Relaxed crystal structures

Lu2Cu(SO4)2(TeO3)2 (P-1), relaxed in r2SCAN:
{"group": "P-1", "cell": {"a": 5.331, "b": 8.101, "c": 8.127, "alpha": 114.95, "beta": 105.69, "gamma": 96.92}, "sites": [["Lu", "2i", 0.3269, 0.2666, 0.4659], ["Cu", "1a", 0, 0, 0], ["Te", "2i", 0.3738, 0.7365, 0.859], ["S", "2i", 0.0926, 0.7719, 0.2718], ["O", "2i", 0.0347, 0.2548, 0.9245], ["O", "2i", 0.0584, 0.8061, 0.7731], ["O", "2i", 0.1076, 0.3211, 0.6758], ["O", "2i", 0.1993, 0.9745, 0.4161], ["O", "2i", 0.3215, 0.6844, 0.2817], ["O", "2i", 0.3724, 0.5773, 0.6103], ["O", "2i", 0.3851, 0.0742, 0.1498]]}

Sr3Fe2TeO9 (P-3c1), relaxed in r2SCAN:
{"group": "P-3c1", "cell": {"a": 5.59, "c": 13.671}, "sites": [["Sr", "2a", 0, 0, 0.25], ["Sr", "4d", "1/3", "2/3", 0.4132], ["Te", "2b", 0, 0, 0], ["Fe", "4d", "1/3", "2/3", 0.1768], ["O", "6f", 0.5345, 0, 0.25], ["O", "12g", 0.8748, 0.6765, 0.9194]]}

La3MnPO3Te (P4/nmm), relaxed in r2SCAN:
{"group": "P4/nmm", "origin": 2, "cell": {"a": 4.101, "c": 22.006}, "sites": [["La", "2c", 0.25, 0.25, 0.055], ["La", "2c", 0.25, 0.25, 0.2457], ["La", "2c", 0.25, 0.25, 0.6445], ["Mn", "2b", 0.75, 0.25, 0.5], ["P", "2c", 0.25, 0.25, 0.4387], ["Te", "2c", 0.25, 0.25, 0.8497], ["O", "2a", 0.75, 0.25, 0], ["O", "4f", 0.75, 0.25, 0.3005]]}

Sr3Fe2TeO9 (P-3c1), relaxed in HSE06:
{"group": "P-3c1", "cell": {"a": 5.595, "c": 13.644}, "sites": [["Sr", "2a", 0, 0, 0.25], ["Sr", "4d", "1/3", "2/3", 0.4123], ["Te", "2b", 0, 0, 0], ["Fe", "4d", "1/3", "2/3", 0.1766], ["O", "6f", 0.5391, 0, 0.25], ["O", "12g", 0.8824, 0.6793, 0.9199]]}

Sm3MnPO3Te (P4/nmm), relaxed in r2SCAN:
{"group": "P4/nmm", "origin": 2, "cell": {"a": 3.988, "c": 21.359}, "sites": [["Sm", "2c", 0.25, 0.25, 0.0535], ["Sm", "2c", 0.25, 0.25, 0.2457], ["Sm", "2c", 0.25, 0.25, 0.6473], ["Mn", "2b", 0.75, 0.25, 0.5], ["P", "2c", 0.25, 0.25, 0.4351], ["Te", "2c", 0.25, 0.25, 0.8504], ["O", "2a", 0.75, 0.25, 0], ["O", "4f", 0.75, 0.25, 0.2991]]}

La3MnO3NTe (P4/nmm), relaxed in r2SCAN:
{"group": "P4/nmm", "origin": 2, "cell": {"a": 4.051, "c": 21.366}, "sites": [["La", "2c", 0.25, 0.25, 0.0577], ["La", "2c", 0.25, 0.25, 0.2548], ["La", "2c", 0.25, 0.25, 0.6297], ["Mn", "2b", 0.75, 0.25, 0.5], ["N", "2c", 0.25, 0.25, 0.5044], ["Te", "2c", 0.25, 0.25, 0.8437], ["O", "2a", 0.75, 0.25, 0], ["O", "4f", 0.75, 0.25, 0.3129]]}

La3MnAsO3Te (P4/nmm), relaxed in r2SCAN:
{"group": "P4/nmm", "origin": 2, "cell": {"a": 4.126, "c": 22.234}, "sites": [["La", "2c", 0.25, 0.25, 0.0539], ["La", "2c", 0.25, 0.25, 0.2424], ["La", "2c", 0.25, 0.25, 0.6498], ["Mn", "2b", 0.75, 0.25, 0.5], ["As", "2c", 0.25, 0.25, 0.4328], ["Te", "2c", 0.25, 0.25, 0.8519], ["O", "2a", 0.75, 0.25, 0], ["O", "4f", 0.75, 0.25, 0.2962]]}

Ba2Fe3O6Te (I4/mmm), relaxed in r2SCAN:
{"group": "I4/mmm", "cell": {"a": 9.979, "c": 10.18}, "sites": [["Ba", "8f", 0.25, 0.25, 0.25], ["Fe", "4d", 0, 0.5, 0.25], ["Fe", "8i", 0.251, 0, 0], ["O", "8h", 0.1635, 0.1635, 0], ["O", "16n", 0, 0.3411, 0.1583], ["Te", "4e", 0, 0, 0.3638]]}

Ba2Fe3O6Te (P42/mmc), relaxed in r2SCAN:
{"group": "P4_2/mmc", "cell": {"a": 10.079, "c": 9.982}, "sites": [["Ba", "8n", 0.2519, 0.2519, 0.25], ["Fe", "2e", 0, 0, 0.25], ["Fe", "2f", 0.5, 0.5, 0.25], ["Fe", "4j", 0.2504, 0, 0], ["Fe", "4k", 0.2496, 0.5, 0.5], ["O", "8q", 0.3412, 0.1585, 0], ["O", "8o", 0, 0.1618, 0.3377], ["O", "8p", 0.5, 0.3402, 0.1599], ["Te", "4m", 0.1377, 0.5, 0]]}

Ba2Fe3O6Te (Fmm2), relaxed in r2SCAN:
{"group": "Fmm2", "cell": {"a": 14.192, "b": 13.895, "c": 10.225}, "sites": [["Ba", "8d", 0.2312, 0, 0.245], ["Ba", "8c", 0, 0.2145, 0.7906], ["Fe", "8b", 0.25, 0.25, 0.2596], ["Fe", "16e", 0.1247, 0.1284, 0.5094], ["O", "8d", 0.1561, 0, 0.4947], ["O", "8c", 0, 0.1671, 0.5266], ["O", "16e", 0.3233, 0.1633, 0.1682], ["O", "16e", 0.1606, 0.3218, 0.8488], ["Te", "8d", 0.0955, 0, 0.9718]]}
